Relaxed structures from a DFT study of Ta(NMe2)5 adsorbed on hydroxylated anatase TiO2(001), with 4.7 terminal OH per nm²

They can include metastable forms and reference structures, such as a clean host or a free molecule. Learned potentials proposed many of the starting structures, and made any amorphous part.

A slab (C10H42N5O78TaTi36), relaxed in r2SCAN+rVV10 with the first 63 atoms held:
172
Lattice="11.3252 0 0 0 11.3252 0 0 0 36" pbc="T T F"
H 8.209 0.358 5
H 1.219 0.565 5.51
H 5.074 3.08 5.616
O 7.602 0.597 5.709
H 11.316 2.146 5.725
O 0.296 0.587 5.818
O 3.492 0.589 5.821
H 3.692 1.567 5.768
H 7.426 2.144 5.76
O 11.254 3.138 5.788
O 4.137 3.077 5.883
O 7.269 3.125 5.881
O 0.017 5.879 6.621
O 3.733 5.895 6.627
O 7.56 5.909 6.598
O 11.28 9.149 6.622
O 3.805 9.166 6.598
O 7.571 9.197 6.658
Ti 11.31 4.165 7.205
Ti 3.755 10.856 7.22
Ti 7.536 10.867 7.233
Ti 3.772 4.221 7.28
Ti 7.527 4.213 7.252
Ti 11.322 10.812 7.269
Ti -0.001 7.499 7.414
Ti 3.772 7.538 7.405
Ti 7.549 7.511 7.417
O 9.453 11.131 7.65
O 5.666 11.151 7.643
O 1.909 3.917 7.657
O 9.411 4.004 7.693
O 5.644 4.198 7.778
O 5.663 7.532 7.775
O 9.434 7.519 7.785
O 1.884 7.566 7.78
O 1.871 10.9 7.752
O 3.765 3.738 9.233
O 7.541 3.722 9.218
O 11.323 3.737 9.187
O 7.551 11.246 9.197
O 11.315 11.25 9.237
O 3.781 11.277 9.204
O 3.774 7.502 9.328
O 7.546 7.479 9.333
O 11.324 7.494 9.337
Ti 1.874 3.714 9.639
Ti 9.431 3.734 9.633
Ti 5.655 11.305 9.639
Ti 9.438 11.298 9.65
Ti 5.659 3.75 9.663
Ti 1.887 7.501 9.727
Ti 5.658 7.518 9.728
Ti 9.437 7.51 9.728
Ti 1.89 11.271 9.658
O 1.877 1.839 10.058
O 5.665 1.846 10.059
O 9.434 1.844 10.06
O 1.883 5.615 10.093
O 5.657 5.631 10.125
O 9.435 5.617 10.103
O 1.894 9.389 10.119
O 5.66 9.404 10.093
O 9.427 9.398 10.096
O 5.643 11.282 11.596
O 9.444 11.298 11.638
O 1.884 3.727 11.675
O 5.669 3.726 11.694
O 9.41 3.73 11.68
O 1.871 7.512 11.67
O 5.664 7.518 11.699
O 9.433 7.509 11.688
O 1.882 11.293 11.653
Ti 1.875 9.412 12.042
Ti 5.657 9.409 12.03
Ti 9.44 9.416 12.032
Ti 5.652 1.823 12.07
Ti 1.868 1.854 12.114
Ti 9.448 1.863 12.107
Ti 1.868 5.608 12.091
Ti 5.669 5.586 12.118
Ti 9.429 5.598 12.125
O 3.769 9.421 12.437
O 7.545 9.434 12.425
O 11.321 9.42 12.436
O 7.54 1.825 12.512
O 3.775 1.861 12.529
O 11.314 1.874 12.544
O 3.776 5.639 12.524
O 11.314 5.6 12.546
O 7.537 5.637 12.581
O 5.661 1.319 13.95
O 1.889 6.023 13.992
O 1.883 9.359 13.997
O 5.66 9.431 13.983
O 9.431 9.365 13.978
O 1.912 1.575 14.057
O 9.389 1.62 14.081
O 5.628 5.752 14.124
O 9.445 5.839 14.085
Ti 7.547 9.379 14.345
Ti 3.77 9.391 14.354
Ti 11.318 9.38 14.37
Ti 3.788 1.348 14.479
Ti 7.531 1.337 14.452
Ti 0.006 6.061 14.522
Ti 3.769 6.078 14.464
Ti 11.322 1.403 14.562
Ti 7.552 6.04 14.563
O 3.819 7.743 15.138
O 7.522 7.746 15.147
O 11.299 7.748 15.194
O 3.73 11.005 15.19
O 7.597 11.006 15.169
O 11.308 10.986 15.2
O 7.099 2.489 15.836
O 0.022 2.427 15.914
O 4.11 2.457 15.861
H 3.859 3.431 15.868
H 0.135 3.908 15.899
O 0.257 4.929 15.879
O 3.373 4.907 15.858
H 6.13 2.504 15.983
H 7.455 4.044 15.998
H 2.406 4.86 15.984
O 7.585 5.03 16.018
H 9.322 3.269 17.055
H 1.388 10.779 17.298
H 11.201 1.353 17.395
H 10.506 10.396 17.392
H 2.098 1.006 17.747
H 2.944 3.139 17.826
H 10.358 5.312 17.93
H 1.454 4.069 18.033
C 1.407 0.229 18.066
C 9.083 3.019 18.09
H 8.967 1.939 18.151
N 0.052 0.8 18.252
H 8.123 3.48 18.345
C 10.415 11.006 18.292
H 9.391 0.043 18.351
C 2.317 3.658 18.559
N 10.129 3.507 18.98
H 2.906 4.486 18.974
C 10.194 4.966 18.955
H 1.756 11.117 19.006
H 10.622 10.394 19.171
H 9.253 5.394 19.319
H 3.668 1.599 19.62
N 1.901 2.733 19.605
H 11.011 5.33 19.579
Ta 0.023 2.406 20.02
H 8.662 1.088 20.286
C 3.019 2.15 20.311
H 3.627 2.925 20.798
H 9.064 10.825 20.953
C 9.182 0.581 21.101
H 2.678 1.454 21.082
N 10.578 0.971 21.155
H 1.988 4.593 21.165
N 0.17 3.643 21.612
H 0.729 5.674 21.778
C 1.162 4.666 21.869
H 8.671 0.847 22.038
H 11.297 10.621 22.218
C 11.265 0.391 22.287
H 0.966 0.756 22.348
H 9.664 2.991 22.426
H 9.916 4.741 22.489
C 10.415 3.765 22.577
H 1.56 4.584 22.891
H 10.764 0.653 23.23
H 10.792 3.686 23.607

A slab (C10H42N5O78TaTi36), relaxed in r2SCAN+rVV10 with the first 63 atoms held:
172
Lattice="11.3252 0 0 0 11.3252 0 0 0 36" pbc="T T F"
H 8.209 0.358 5
H 1.219 0.565 5.51
H 5.074 3.08 5.616
O 7.602 0.597 5.709
H 11.316 2.146 5.725
O 0.296 0.587 5.818
O 3.492 0.589 5.821
H 3.692 1.567 5.768
H 7.426 2.144 5.76
O 11.254 3.138 5.788
O 4.137 3.077 5.883
O 7.269 3.125 5.881
O 0.017 5.879 6.621
O 3.733 5.895 6.627
O 7.56 5.909 6.598
O 11.28 9.149 6.622
O 3.805 9.166 6.598
O 7.571 9.197 6.658
Ti 11.31 4.165 7.205
Ti 3.755 10.856 7.22
Ti 7.536 10.867 7.233
Ti 3.772 4.221 7.28
Ti 7.527 4.213 7.252
Ti 11.322 10.812 7.269
Ti -0.001 7.499 7.414
Ti 3.772 7.538 7.405
Ti 7.549 7.511 7.417
O 9.453 11.131 7.65
O 5.666 11.151 7.643
O 1.909 3.917 7.657
O 9.411 4.004 7.693
O 5.644 4.198 7.778
O 5.663 7.532 7.775
O 9.434 7.519 7.785
O 1.884 7.566 7.78
O 1.871 10.9 7.752
O 3.765 3.738 9.233
O 7.541 3.722 9.218
O 11.323 3.737 9.187
O 7.551 11.246 9.197
O 11.315 11.25 9.237
O 3.781 11.277 9.204
O 3.774 7.502 9.328
O 7.546 7.479 9.333
O 11.324 7.494 9.337
Ti 1.874 3.714 9.639
Ti 9.431 3.734 9.633
Ti 5.655 11.305 9.639
Ti 9.438 11.298 9.65
Ti 5.659 3.75 9.663
Ti 1.887 7.501 9.727
Ti 5.658 7.518 9.728
Ti 9.437 7.51 9.728
Ti 1.89 11.271 9.658
O 1.877 1.839 10.058
O 5.665 1.846 10.059
O 9.434 1.844 10.06
O 1.883 5.615 10.093
O 5.657 5.631 10.125
O 9.435 5.617 10.103
O 1.894 9.389 10.119
O 5.66 9.404 10.093
O 9.427 9.398 10.096
O 5.644 11.282 11.592
O 9.443 11.296 11.632
O 1.885 3.726 11.675
O 5.665 3.727 11.69
O 9.417 3.729 11.681
O 1.858 7.513 11.675
O 5.669 7.517 11.7
O 9.443 7.511 11.69
O 1.886 11.295 11.652
Ti 1.87 9.412 12.043
Ti 5.658 9.409 12.027
Ti 9.445 9.414 12.034
Ti 5.659 1.825 12.063
Ti 1.866 1.851 12.119
Ti 9.453 1.858 12.102
Ti 1.872 5.603 12.092
Ti 5.668 5.585 12.12
Ti 9.43 5.595 12.125
O 3.766 9.421 12.43
O 7.55 9.441 12.423
O 7.544 1.84 12.502
O 3.776 1.871 12.528
O 11.318 1.872 12.549
O 3.778 5.646 12.525
O 11.316 5.593 12.543
O 11.32 9.451 12.453
O 7.537 5.631 12.58
O 5.671 1.295 13.932
O 1.892 5.984 13.999
O 1.883 9.378 14.001
O 5.659 9.427 13.974
O 9.434 9.365 13.99
O 1.912 1.565 14.07
O 9.392 1.553 14.06
O 5.627 5.719 14.131
O 9.446 5.847 14.081
Ti 3.771 9.395 14.344
Ti 7.544 9.376 14.339
Ti 7.53 1.326 14.437
Ti 11.319 9.397 14.393
Ti 3.8 1.363 14.463
Ti 0.009 6.048 14.517
Ti 3.771 6.062 14.477
Ti 11.314 1.382 14.572
Ti 7.549 6.025 14.566
O 3.818 7.737 15.12
O 7.494 7.736 15.127
O 0.003 7.743 15.174
O 3.752 11.011 15.178
O 7.577 10.994 15.176
O 11.317 10.973 15.285
O 4.162 2.498 15.804
O 7.132 2.506 15.794
O 11.279 2.429 15.896
H 6.164 2.562 15.942
H 3.876 3.459 15.885
H 0.074 3.946 15.934
O 3.378 4.93 15.906
O 0.23 4.953 15.905
H 7.555 4.058 16.044
O 7.624 5.048 16.04
H 2.417 4.886 16.065
H 9.507 7.963 16.659
H 2.188 0.325 17.004
H 1.369 8.611 17.029
H 2.891 9.53 17.071
H 8.905 9.539 17.193
H 2.164 2.076 17.256
H 8.059 0.657 17.428
H 0.068 1.276 17.419
H 9.574 1.545 17.367
C 9.254 8.565 17.533
C 2.015 1.11 17.736
C 2.2 8.917 17.663
H 11.19 6.827 17.778
C 8.861 1.076 18.044
H 2.752 8.016 17.962
H 8.438 8.049 18.055
N 0.628 1.028 18.248
N 10.426 8.698 18.395
H 2.72 1.008 18.558
H 8.408 1.866 18.66
H 0.678 3.089 18.722
C 10.944 7.366 18.699
N 1.739 9.654 18.831
N 9.45 0.038 18.87
H 7.58 10.375 18.994
Ta 11.195 10.37 19.101
H 3.679 10.477 19.074
C 0.416 2.142 19.202
H 10.181 6.781 19.229
H 0.511 7.424 19.32
H 10.701 2.176 19.514
C 2.888 9.991 19.658
C 8.377 10.743 19.651
H 1.056 1.993 20.074
H 3.326 9.075 20.081
H 8.74 9.901 20.244
H 7.933 0.152 20.336
H 2.607 10.649 20.482
N -0.001 10.324 21.072
H 1.112 8.544 21.18
H 10.172 0.734 21.39
C 0.585 9.233 21.835
C 10.641 11.257 21.956
H 11.134 8.676 22.376
H 9.867 10.749 22.546
H 1.295 9.619 22.577
H 0.03 0.377 22.662

A slab (C10H42N5O78TaTi36), relaxed in r2SCAN+rVV10 with the first 63 atoms held:
172
Lattice="11.3252 0 0 0 11.3252 0 0 0 36" pbc="T T F"
H 8.209 0.358 5
H 1.219 0.565 5.51
H 5.074 3.08 5.616
O 7.602 0.597 5.709
H 11.316 2.146 5.725
O 0.296 0.587 5.818
O 3.492 0.589 5.821
H 3.692 1.567 5.768
H 7.426 2.144 5.76
O 11.254 3.138 5.788
O 4.137 3.077 5.883
O 7.269 3.125 5.881
O 0.017 5.879 6.621
O 3.733 5.895 6.627
O 7.56 5.909 6.598
O 11.28 9.149 6.622
O 3.805 9.166 6.598
O 7.571 9.197 6.658
Ti 11.31 4.165 7.205
Ti 3.755 10.856 7.22
Ti 7.536 10.867 7.233
Ti 3.772 4.221 7.28
Ti 7.527 4.213 7.252
Ti 11.322 10.812 7.269
Ti -0.001 7.499 7.414
Ti 3.772 7.538 7.405
Ti 7.549 7.511 7.417
O 9.453 11.131 7.65
O 5.666 11.151 7.643
O 1.909 3.917 7.657
O 9.411 4.004 7.693
O 5.644 4.198 7.778
O 5.663 7.532 7.775
O 9.434 7.519 7.785
O 1.884 7.566 7.78
O 1.871 10.9 7.752
O 3.765 3.738 9.233
O 7.541 3.722 9.218
O 11.323 3.737 9.187
O 7.551 11.246 9.197
O 11.315 11.25 9.237
O 3.781 11.277 9.204
O 3.774 7.502 9.328
O 7.546 7.479 9.333
O 11.324 7.494 9.337
Ti 1.874 3.714 9.639
Ti 9.431 3.734 9.633
Ti 5.655 11.305 9.639
Ti 9.438 11.298 9.65
Ti 5.659 3.75 9.663
Ti 1.887 7.501 9.727
Ti 5.658 7.518 9.728
Ti 9.437 7.51 9.728
Ti 1.89 11.271 9.658
O 1.877 1.839 10.058
O 5.665 1.846 10.059
O 9.434 1.844 10.06
O 1.883 5.615 10.093
O 5.657 5.631 10.125
O 9.435 5.617 10.103
O 1.894 9.389 10.119
O 5.66 9.404 10.093
O 9.427 9.398 10.096
O 5.643 11.282 11.591
O 9.442 11.296 11.631
O 1.884 3.727 11.675
O 5.665 3.728 11.691
O 9.418 3.729 11.681
O 1.858 7.513 11.675
O 5.668 7.517 11.7
O 9.443 7.512 11.691
O 1.887 11.295 11.652
Ti 1.869 9.413 12.044
Ti 5.658 9.409 12.028
Ti 9.445 9.414 12.034
Ti 5.658 1.826 12.061
Ti 1.866 1.853 12.116
Ti 9.452 1.858 12.1
Ti 1.871 5.605 12.093
Ti 5.668 5.586 12.122
Ti 9.43 5.596 12.126
O 3.766 9.42 12.432
O 7.549 9.44 12.424
O 7.543 1.841 12.498
O 3.776 1.871 12.524
O 11.317 1.871 12.546
O 3.777 5.644 12.528
O 11.316 5.593 12.546
O 11.32 9.45 12.453
O 7.537 5.63 12.582
O 5.669 1.293 13.928
O 1.891 5.997 13.998
O 1.882 9.385 14.002
O 5.658 9.433 13.975
O 9.433 9.377 13.99
O 1.913 1.573 14.069
O 9.39 1.556 14.057
O 5.627 5.731 14.132
O 9.447 5.854 14.082
Ti 3.771 9.401 14.345
Ti 7.544 9.383 14.341
Ti 7.528 1.332 14.434
Ti 11.319 9.407 14.394
Ti 3.8 1.368 14.46
Ti 0.009 6.06 14.52
Ti 3.769 6.07 14.478
Ti 11.313 1.391 14.566
Ti 7.55 6.033 14.568
O 3.816 7.745 15.123
O 7.499 7.745 15.13
O -0.001 7.754 15.178
O 3.75 11.019 15.178
O 7.575 11.002 15.177
O 11.318 10.985 15.284
O 4.17 2.509 15.796
O 7.123 2.521 15.779
O 11.275 2.45 15.882
H 6.153 2.577 15.924
H 3.878 3.467 15.879
H 0.075 3.96 15.93
O 3.374 4.936 15.904
O 0.234 4.967 15.91
H 7.549 4.067 16.04
O 7.624 5.056 16.041
H 2.413 4.896 16.063
H 9.511 8.034 16.675
H 2.209 0.422 17.037
H 1.351 8.669 17.041
H 2.866 9.599 17.05
H 8.906 9.614 17.195
H 9.567 1.602 17.334
H 2.16 2.176 17.266
H 8.054 0.711 17.41
H 0.074 1.359 17.41
C 9.254 8.643 17.543
C 2.187 8.99 17.66
C 2.017 1.214 17.756
H 11.189 6.907 17.811
C 8.854 1.143 18.018
H 2.749 8.098 17.967
H 8.437 8.129 18.065
N 0.624 1.122 18.251
N 10.422 8.783 18.41
H 2.712 1.132 18.588
H 8.398 1.942 18.62
H 0.643 3.189 18.701
C 10.941 7.455 18.727
N 1.734 9.741 18.822
N 9.446 0.121 18.862
H 7.58 10.451 18.998
H 3.675 10.572 19.038
Ta 11.194 10.461 19.102
C 0.388 2.244 19.189
H 10.177 6.874 19.261
H 0.506 7.519 19.35
H 10.669 2.269 19.49
C 2.89 10.091 19.635
C 8.374 10.833 19.65
H 1.02 2.115 20.07
H 3.333 9.182 20.066
H 7.926 0.251 20.322
H 8.74 10.002 20.256
H 2.615 10.76 20.453
N 0.005 10.434 21.072
H 1.134 8.665 21.196
H 10.164 0.837 21.373
C 0.6 9.356 21.845
C 10.64 0.045 21.947
H 11.155 8.797 22.391
H 9.87 10.862 22.542
H 0.025 0.503 22.647
H 1.307 9.755 22.583

A slab (C10H42N5O78TaTi36), relaxed in r2SCAN+rVV10 with the first 63 atoms held:
172
Lattice="11.3252 0 0 0 11.3252 0 0 0 36" pbc="T T F"
H 8.209 0.358 5
H 1.219 0.565 5.51
H 5.074 3.08 5.616
O 7.602 0.597 5.709
H 11.316 2.146 5.725
O 0.296 0.587 5.818
O 3.492 0.589 5.821
H 3.692 1.567 5.768
H 7.426 2.144 5.76
O 11.254 3.138 5.788
O 4.137 3.077 5.883
O 7.269 3.125 5.881
O 0.017 5.879 6.621
O 3.733 5.895 6.627
O 7.56 5.909 6.598
O 11.28 9.149 6.622
O 3.805 9.166 6.598
O 7.571 9.197 6.658
Ti 11.31 4.165 7.205
Ti 3.755 10.856 7.22
Ti 7.536 10.867 7.233
Ti 3.772 4.221 7.28
Ti 7.527 4.213 7.252
Ti 11.322 10.812 7.269
Ti -0.001 7.499 7.414
Ti 3.772 7.538 7.405
Ti 7.549 7.511 7.417
O 9.453 11.131 7.65
O 5.666 11.151 7.643
O 1.909 3.917 7.657
O 9.411 4.004 7.693
O 5.644 4.198 7.778
O 5.663 7.532 7.775
O 9.434 7.519 7.785
O 1.884 7.566 7.78
O 1.871 10.9 7.752
O 3.765 3.738 9.233
O 7.541 3.722 9.218
O 11.323 3.737 9.187
O 7.551 11.246 9.197
O 11.315 11.25 9.237
O 3.781 11.277 9.204
O 3.774 7.502 9.328
O 7.546 7.479 9.333
O 11.324 7.494 9.337
Ti 1.874 3.714 9.639
Ti 9.431 3.734 9.633
Ti 5.655 11.305 9.639
Ti 9.438 11.298 9.65
Ti 5.659 3.75 9.663
Ti 1.887 7.501 9.727
Ti 5.658 7.518 9.728
Ti 9.437 7.51 9.728
Ti 1.89 11.271 9.658
O 1.877 1.839 10.058
O 5.665 1.846 10.059
O 9.434 1.844 10.06
O 1.883 5.615 10.093
O 5.657 5.631 10.125
O 9.435 5.617 10.103
O 1.894 9.389 10.119
O 5.66 9.404 10.093
O 9.427 9.398 10.096
O 5.638 11.283 11.598
O 9.449 11.297 11.638
O 1.881 3.726 11.675
O 5.671 3.727 11.692
O 9.416 3.729 11.68
O 1.872 7.512 11.671
O 5.665 7.517 11.699
O 9.434 7.509 11.687
O 1.885 11.293 11.651
Ti 1.874 9.412 12.043
Ti 5.657 9.41 12.029
Ti 9.441 9.415 12.031
Ti 5.652 1.828 12.066
Ti 1.871 1.853 12.112
Ti 9.452 1.865 12.101
Ti 1.87 5.608 12.094
Ti 5.67 5.589 12.122
Ti 9.433 5.6 12.126
O 3.768 9.414 12.437
O 7.546 9.431 12.422
O 11.322 9.418 12.439
O 7.545 1.818 12.498
O 3.774 1.865 12.526
O 11.317 1.866 12.546
O 3.778 5.634 12.529
O 11.317 5.601 12.546
O 7.539 5.631 12.585
O 5.667 1.348 13.95
O 1.89 6.024 13.993
O 1.882 9.393 14.002
O 5.662 9.433 13.98
O 9.43 9.366 13.976
O 1.91 1.574 14.06
O 9.393 1.633 14.078
O 5.631 5.754 14.128
O 9.449 5.856 14.081
Ti 7.547 9.377 14.342
Ti 7.534 1.338 14.435
Ti 3.772 9.398 14.353
Ti 11.316 9.396 14.374
Ti 3.791 1.365 14.479
Ti 0.008 6.079 14.527
Ti 3.769 6.079 14.471
Ti 11.324 1.407 14.56
Ti 7.557 6.039 14.566
O 7.52 7.747 15.146
O 3.813 7.75 15.134
O 11.309 7.767 15.192
O 3.755 11.018 15.182
O 7.598 11.012 15.156
O 11.277 11.007 15.198
O 7.143 2.484 15.844
O 0.022 2.452 15.914
O 4.106 2.464 15.862
H 3.846 3.434 15.906
H 0.131 3.958 15.9
O 3.377 4.918 15.87
O 0.249 4.971 15.899
H 6.179 2.504 16.015
H 7.49 4.033 15.99
H 2.415 4.892 16.032
O 7.612 5.021 16.014
H 1.971 10.952 16.892
H 8.753 1.271 17.18
H 10.916 2.08 17.373
H 9.129 3.522 17.629
H 1.727 3.005 17.655
H 9.833 11.318 17.776
H 3.837 0.875 17.859
H 0.582 10.524 17.897
C 1.655 10.718 17.913
C 9.36 0.941 18.023
H 2.167 9.795 18.219
N 10.397 1.968 18.304
H 3.271 3.487 18.365
H 1.91 4.62 18.359
C 9.757 3.298 18.493
C 2.184 3.564 18.476
H 10.529 4.063 18.565
N 1.985 0.512 18.791
C 3.427 0.673 18.855
H 8.713 0.817 18.89
H 3.901 11.079 19.228
H 9.147 3.293 19.396
H 3.695 1.491 19.521
Ta 0.546 1.457 19.8
N 1.732 3.079 19.777
H 0.334 8.904 20.194
H 1.779 9.914 20.405
H 9.404 10.025 20.402
N 11.287 10.963 20.475
H 3.533 3.646 20.702
C 0.749 9.771 20.724
C 2.447 3.76 20.833
H 2.241 4.839 20.822
H 10.934 4.121 20.893
H 9.375 0.377 20.981
C 9.943 10.771 21
N 11.242 2.157 21.605
H 2.176 3.359 21.808
C 10.86 3.547 21.814
H 0.75 9.522 21.796
H 9.958 10.412 22.038
H 9.823 3.602 22.173
H 0.163 4.037 22.57
H 0.304 0.459 22.785
C 11.308 1.493 22.893
H 10.332 1.507 23.399
H 0.692 2.003 23.561

A slab (C10H42N5O78TaTi36), relaxed in r2SCAN+rVV10 with the first 63 atoms held:
172
Lattice="11.3252 0 0 0 11.3252 0 0 0 36" pbc="T T F"
H 8.209 0.358 5
H 1.219 0.565 5.51
H 5.074 3.08 5.616
O 7.602 0.597 5.709
H 11.316 2.146 5.725
O 0.296 0.587 5.818
O 3.492 0.589 5.821
H 3.692 1.567 5.768
H 7.426 2.144 5.76
O 11.254 3.138 5.788
O 4.137 3.077 5.883
O 7.269 3.125 5.881
O 0.017 5.879 6.621
O 3.733 5.895 6.627
O 7.56 5.909 6.598
O 11.28 9.149 6.622
O 3.805 9.166 6.598
O 7.571 9.197 6.658
Ti 11.31 4.165 7.205
Ti 3.755 10.856 7.22
Ti 7.536 10.867 7.233
Ti 3.772 4.221 7.28
Ti 7.527 4.213 7.252
Ti 11.322 10.812 7.269
Ti -0.001 7.499 7.414
Ti 3.772 7.538 7.405
Ti 7.549 7.511 7.417
O 9.453 11.131 7.65
O 5.666 11.151 7.643
O 1.909 3.917 7.657
O 9.411 4.004 7.693
O 5.644 4.198 7.778
O 5.663 7.532 7.775
O 9.434 7.519 7.785
O 1.884 7.566 7.78
O 1.871 10.9 7.752
O 3.765 3.738 9.233
O 7.541 3.722 9.218
O 11.323 3.737 9.187
O 7.551 11.246 9.197
O 11.315 11.25 9.237
O 3.781 11.277 9.204
O 3.774 7.502 9.328
O 7.546 7.479 9.333
O 11.324 7.494 9.337
Ti 1.874 3.714 9.639
Ti 9.431 3.734 9.633
Ti 5.655 11.305 9.639
Ti 9.438 11.298 9.65
Ti 5.659 3.75 9.663
Ti 1.887 7.501 9.727
Ti 5.658 7.518 9.728
Ti 9.437 7.51 9.728
Ti 1.89 11.271 9.658
O 1.877 1.839 10.058
O 5.665 1.846 10.059
O 9.434 1.844 10.06
O 1.883 5.615 10.093
O 5.657 5.631 10.125
O 9.435 5.617 10.103
O 1.894 9.389 10.119
O 5.66 9.404 10.093
O 9.427 9.398 10.096
O 5.658 11.299 11.628
O 9.412 11.28 11.603
O 1.884 3.727 11.671
O 5.642 3.731 11.693
O 9.438 3.725 11.685
O 1.867 7.511 11.669
O 5.666 7.519 11.695
O 9.434 7.506 11.691
O 1.894 11.295 11.66
Ti 1.877 9.417 12.036
Ti 5.664 9.417 12.031
Ti 9.425 9.403 12.03
Ti 5.666 1.844 12.118
Ti 9.41 1.832 12.075
Ti 1.889 1.867 12.104
Ti 1.876 5.616 12.094
Ti 5.659 5.594 12.119
Ti 9.438 5.582 12.124
O 3.77 9.41 12.423
O 7.545 9.423 12.432
O 11.315 9.426 12.431
O 11.324 1.825 12.511
O 7.544 1.883 12.517
O 3.771 5.637 12.53
O 11.322 5.603 12.548
O 3.76 1.842 12.566
O 7.541 5.625 12.576
O 9.443 1.341 13.949
O 1.892 6.023 14.002
O 1.881 9.352 13.984
O 5.654 9.423 13.982
O 9.433 9.403 13.986
O 5.667 1.538 14.05
O 1.849 1.707 14.103
O 5.624 5.798 14.111
O 9.453 5.823 14.087
Ti 3.767 9.404 14.335
Ti 7.547 9.379 14.363
Ti 11.318 9.389 14.352
Ti 7.567 1.342 14.517
Ti 3.774 1.417 14.537
Ti 11.308 1.371 14.45
Ti 7.55 6.033 14.542
Ti 0.01 6.077 14.523
Ti 3.767 6.096 14.485
O 3.809 7.767 15.144
O 0.05 11.033 15.146
O 3.715 11.04 15.131
O 7.532 7.734 15.16
O 11.293 7.766 15.17
O 7.537 10.963 15.224
O 7.83 2.416 15.838
O 10.858 2.533 15.828
H 9.885 2.58 15.928
H 7.66 3.938 15.853
H 0.025 4.036 15.949
O 7.565 4.942 15.938
O 0.271 5.004 15.932
O 3.418 4.966 15.914
O 3.865 2.42 16.001
H 3.774 3.413 16.014
H 2.465 4.951 16.12
H 5.661 10.777 16.707
H 8.856 0.439 17.238
H 7.487 2.36 17.439
H 7.251 9.066 17.388
H 9.694 10.262 17.623
H 10.551 0.481 17.743
H 6.169 4.233 17.676
C 5.43 10.921 17.765
H 5.031 0.605 17.879
C 9.586 11.315 17.914
H 8.474 4.392 18.028
H 4.639 10.211 18.041
H 5.244 2.796 18.155
N 7.342 2.655 18.447
C 6.076 3.443 18.424
C 7.094 9.347 18.435
N 6.647 10.721 18.544
H 9.425 2.996 18.589
C 8.497 3.552 18.725
H 6.339 8.657 18.837
H 8.024 9.197 18.983
N 9.19 0.127 19.314
H 5.904 3.885 19.404
Ta 7.352 0.865 19.677
H 8.437 3.919 19.75
H 10.279 9.733 19.836
H 11.138 11.248 20.104
H 4.853 10.287 20.228
C 10.148 10.774 20.16
H 3.567 0.18 20.322
N 5.528 0.922 20.565
C 4.54 11.199 20.728
H 9.855 2.195 20.768
H 4.232 2.542 20.917
H 9.817 10.77 21.197
C 5.129 2.08 21.35
H 5.921 2.829 21.38
N 8.087 1.317 21.519
C 9.371 1.974 21.717
H 4.384 10.972 21.794
H 10.061 1.359 22.312
H 9.23 2.917 22.263
H 4.889 1.806 22.387
H 6.643 0.338 22.693
C 7.59 0.862 22.804
H 8.306 0.177 23.281
H 7.447 1.704 23.496
